Relaxed structures from a DFT study of (N,N'-diisopropylacetamidinato)copper dimer adsorbed on bare Cu(111)

They can include metastable forms and reference structures, such as a clean host or a free molecule. Learned potentials proposed many of the starting structures, and made any amorphous part.

The free adsorbate (C16Cu2H34N4), relaxed in rev-vdW-DF2:
56
C16Cu2H34N4
Cu -0.521 0.244 1.061
C 3.754 0.787 -1.834
C 3.385 -0.454 -1.014
C 3.149 -1.662 -1.923
N 2.188 -0.207 -0.199
C 2.287 0.137 1.092
C 3.653 0.372 1.711
N 1.184 0.276 1.842
C 1.273 0.576 3.277
C 1.082 2.075 3.532
C 0.235 -0.248 4.042
H 4.641 0.604 -2.46
H 3.959 1.648 -1.18
H 2.914 1.062 -2.491
H 4.237 -0.717 -0.367
H 2.889 -2.551 -1.33
H 2.32 -1.468 -2.622
H 4.051 -1.883 -2.514
H 4.056 -0.552 2.157
H 4.373 0.724 0.967
H 3.606 1.129 2.5
H 2.257 0.274 3.669
H 1.849 2.668 3.011
H 1.132 2.308 4.607
H 0.1 2.397 3.151
H -0.785 0.015 3.719
H 0.311 -0.059 5.123
H 0.38 -1.322 3.859
Cu 0.521 -0.239 -1.061
C -3.719 -0.856 1.832
C -3.387 0.404 1.027
C -3.176 1.606 1.95
N -2.189 0.196 0.203
C -2.286 -0.129 -1.094
C -3.654 -0.359 -1.711
N -1.184 -0.253 -1.846
C -1.272 -0.523 -3.287
C -1.105 -2.02 -3.572
C -0.217 0.298 -4.031
H -4.607 -0.705 2.464
H -3.905 -1.714 1.169
H -2.869 -1.118 2.481
H -4.25 0.653 0.388
H -2.944 2.509 1.366
H -2.337 1.425 2.639
H -4.079 1.796 2.551
H -4.087 0.581 -2.088
H -4.354 -0.777 -0.98
H -3.603 -1.062 -2.548
H -2.249 -0.196 -3.676
H -1.883 -2.61 -3.066
H -1.154 -2.229 -4.651
H -0.129 -2.364 -3.193
H 0.797 0.01 -3.714
H -0.295 0.135 -5.117
H -0.343 1.371 -3.825

The free adsorbate (C16Cu2H34N4), relaxed in vdW-DF2:
56
C16Cu2H34N4
Cu -0.531 0.247 1.083
C 3.819 0.79 -1.848
C 3.448 -0.456 -1.013
C 3.222 -1.685 -1.92
N 2.236 -0.205 -0.186
C 2.331 0.142 1.113
C 3.713 0.385 1.737
N 1.225 0.279 1.871
C 1.314 0.578 3.326
C 1.117 2.088 3.594
C 0.278 -0.264 4.101
H 4.707 0.604 -2.459
H 4.017 1.65 -1.204
H 2.992 1.056 -2.513
H 4.295 -0.707 -0.37
H 2.963 -2.561 -1.323
H 2.408 -1.505 -2.628
H 4.128 -1.905 -2.491
H 4.115 -0.533 2.176
H 4.425 0.741 0.998
H 3.665 1.135 2.521
H 2.293 0.283 3.711
H 1.875 2.68 3.077
H 1.176 2.307 4.664
H 0.138 2.409 3.228
H -0.742 -0.004 3.802
H 0.373 -0.085 5.176
H 0.426 -1.328 3.909
Cu 0.531 -0.246 -1.081
C -3.792 -0.849 1.85
C -3.451 0.413 1.024
C -3.246 1.638 1.939
N -2.237 0.192 0.191
C -2.33 -0.14 -1.112
C -3.713 -0.382 -1.735
N -1.224 -0.263 -1.872
C -1.313 -0.533 -3.334
C -1.129 -2.038 -3.631
C -0.267 0.314 -4.09
H -4.681 -0.685 2.466
H -3.977 -1.706 1.199
H -2.957 -1.104 2.508
H -4.306 0.65 0.387
H -3.008 2.524 1.348
H -2.425 1.47 2.643
H -4.153 1.835 2.516
H -4.141 0.549 -2.12
H -4.408 -0.79 -1.007
H -3.661 -1.089 -2.558
H -2.288 -0.221 -3.714
H -1.893 -2.635 -3.127
H -1.189 -2.236 -4.706
H -0.153 -2.376 -3.272
H 0.75 0.037 -3.795
H -0.363 0.159 -5.168
H -0.404 1.376 -3.876
